Relaxed structures: F-43m InP(110) on F-43m BN(110)

3 cells of InP(110) on 8 of BN(110), with [1-1-2] along [001]; the film is strained by +0.2% and +0.2% in the plane and +0.0% along its normal. The learned potential PET-MAD placed the film on the substrate, for up to three pairs of terminations. DFT then relaxed up to 6 Å on each side of the interface, with the rest of the substrate held and the rest of the film rigid, and the same atoms of each slab alone.

The strained slab of F-43m InP(110) alone (33 In and 33 P atoms), relaxed in r2SCAN+rVV10:
66
Lattice="0 7.2211 0 -10.2122 0 0 0 0 34.56" pbc="T T F"
P -6.365 2.162 6.658
P -9.77 4.569 6.658
P -2.961 6.975 6.658
In -3.949 1.967 7.318
In -7.354 4.375 7.318
In -0.545 6.782 7.318
In -7.112 1.107 8.871
In -0.305 3.513 8.871
In -3.709 5.92 8.871
P -9.664 1.107 8.98
P -2.856 3.514 8.98
P -6.26 5.921 8.98
P -6.276 2.286 11.014
P -9.68 4.693 11.014
P -2.872 7.1 11.014
In -3.718 2.294 11.067
In -7.122 4.701 11.067
In -0.314 7.108 11.067
P -9.664 1.108 13.118
In -7.111 1.108 13.118
P -2.856 3.515 13.118
In -0.303 3.515 13.118
P -6.26 5.922 13.118
In -3.707 5.922 13.118
P -6.26 2.312 15.199
In -3.707 2.312 15.199
P -9.664 4.719 15.199
In -7.111 4.719 15.199
P -2.856 7.126 15.199
In -0.303 7.126 15.199
P -9.664 1.108 17.28
In -7.111 1.108 17.28
P -2.856 3.515 17.28
In -0.303 3.515 17.28
P -6.26 5.922 17.28
In -3.707 5.922 17.28
P -6.26 2.312 19.361
In -3.707 2.312 19.361
P -9.664 4.719 19.361
In -7.111 4.719 19.361
P -2.856 7.126 19.361
In -0.303 7.126 19.361
P -9.664 1.108 21.442
In -7.111 1.108 21.442
P -2.856 3.515 21.442
In -0.303 3.515 21.442
P -6.26 5.922 21.442
In -3.707 5.922 21.442
P -6.277 2.283 23.543
In -3.718 2.291 23.488
P -9.681 4.69 23.543
In -7.122 4.698 23.488
P -2.873 7.097 23.543
In -0.314 7.105 23.488
P -9.665 1.099 25.587
P -2.857 3.506 25.587
P -6.261 5.913 25.587
In -7.115 1.094 25.679
In -0.307 3.501 25.679
In -3.711 5.908 25.679
In -3.948 1.968 27.24
In -7.353 4.375 27.24
In -0.544 6.782 27.24
P -6.362 2.164 27.893
P -9.766 4.571 27.893
P -2.958 6.978 27.893
